Relaxed structures: P212121 Ag2GeO3(001) on Aea2 Si2CN4(100)

2 cells of Ag2GeO3(001) on 2 of Si2CN4(100), with [100] along [001]; the film is strained by +3.9% and +0.5% in the plane and −3.3% along its normal. The learned potential PET-MAD placed the film on the substrate, for up to three pairs of terminations. DFT then relaxed up to 6 Å on each side of the interface, with the rest of the substrate held and the rest of the film rigid, and the same atoms of each slab alone.

The strained slab of P212121 Ag2GeO3(001) alone (40 Ag, 20 Ge and 60 O atoms), relaxed in r2SCAN+rVV10:
120
Lattice="4.8351 0 0 0 13.9368 0 0 0 38.4" pbc="T T F"
O 0.095 11.553 6.771
Ag 1.691 10.2 7.244
Ag 2.031 2.91 7.355
O 4.509 3.216 7.395
Ag 3.98 1.168 8.231
Ge 4.24 11.626 8.321
O 3.071 12.982 8.512
O 3.78 5.891 8.601
O 3.336 10.161 8.729
Ge 4.517 4.295 8.792
Ag 4.647 8.474 8.809
O 1.727 7.663 8.933
O 1.391 4.684 9.049
Ge 2.278 6.15 9.529
O 0.934 0.604 9.6
O 0.616 11.755 9.661
Ge 1.814 13.064 9.798
Ag 2.164 2.276 10.146
O 3.884 3.489 10.174
Ag 2.131 9.599 10.455
O 2.64 6.182 11.252
O 2.667 12.916 11.318
Ag 4.229 0.762 11.534
Ag 4.208 7.724 11.564
Ag 4.076 11.239 11.947
O 0.795 2.496 12.104
O 0.714 9.468 12.11
Ag 4.103 4.343 12.26
Ag 1.313 6.119 13.015
Ag 1.313 13.087 13.015
O 2.807 1.265 13.624
Ge 1.592 2.587 13.628
O 2.807 8.233 13.624
Ge 1.592 9.556 13.628
O 2.416 4.078 13.889
O 2.416 11.047 13.889
O 4.832 6.434 14.65
O 4.832 13.402 14.65
Ge 4.01 0.957 14.909
O 0.386 2.283 14.912
Ge 4.01 7.926 14.909
O 0.386 9.251 14.912
Ag 3.728 4.398 15.528
Ag 3.728 11.366 15.528
O 3.166 1.033 16.442
O 3.166 8.001 16.442
Ag 1.646 6.287 16.527
Ag 1.646 13.256 16.527
Ag 1.835 2.803 17.088
Ag 1.835 9.772 17.088
O 0.314 4.516 17.17
O 0.314 11.485 17.17
Ag 4.586 0.913 18.084
Ag 4.586 7.882 18.084
Ge 4.306 4.442 18.703
O 3.091 5.764 18.699
Ge 4.306 11.41 18.703
O 3.091 12.733 18.699
O 3.482 2.951 18.962
O 3.482 9.919 18.962
O 1.068 0.598 19.719
O 1.068 7.566 19.719
O 0.672 4.749 19.991
Ge 1.886 6.072 19.984
O 0.672 11.718 19.991
Ge 1.886 13.041 19.984
Ag 2.17 2.636 20.6
Ag 2.17 9.604 20.6
O 2.73 5.999 21.516
O 2.73 12.967 21.516
Ag 4.253 0.744 21.591
Ag 4.253 7.713 21.591
O 0.749 2.512 22.238
Ag 4.062 4.228 22.167
O 0.749 9.481 22.238
Ag 4.062 11.196 22.167
Ag 1.313 6.119 23.159
Ag 1.313 13.087 23.159
O 2.807 1.265 23.768
Ge 1.592 2.587 23.772
O 2.807 8.233 23.768
Ge 1.592 9.556 23.772
O 2.416 4.078 24.032
O 2.416 11.047 24.032
O 4.832 6.434 24.794
O 4.832 13.402 24.794
Ge 4.01 0.957 25.053
O 0.386 2.283 25.056
Ge 4.01 7.926 25.053
O 0.386 9.251 25.056
Ag 3.728 4.398 25.672
Ag 3.728 11.366 25.672
O 3.166 1.033 26.586
O 3.166 8.001 26.586
Ag 1.73 6.197 26.716
Ag 1.73 13.166 26.716
Ag 1.873 2.775 27.189
Ag 1.873 9.743 27.189
O 0.397 4.447 27.359
O 0.397 11.415 27.359
Ag 4.661 0.838 28.091
Ag 4.661 7.807 28.091
O 3.277 5.692 28.888
O 3.277 12.661 28.888
Ge 4.545 4.468 28.987
Ge 4.545 11.437 28.987
O 3.939 2.915 29.446
O 3.939 9.884 29.446
O 1.334 0.606 29.53
O 1.334 7.574 29.53
Ag 1.763 2.662 30.221
O 0.962 4.835 30.224
Ge 2.146 6.189 30.223
Ag 1.763 9.63 30.221
O 0.962 11.803 30.224
Ge 2.146 13.157 30.223
Ag 4.119 1.278 30.999
Ag 4.119 8.247 30.999
O 2.988 6.549 31.649
O 2.988 13.517 31.649
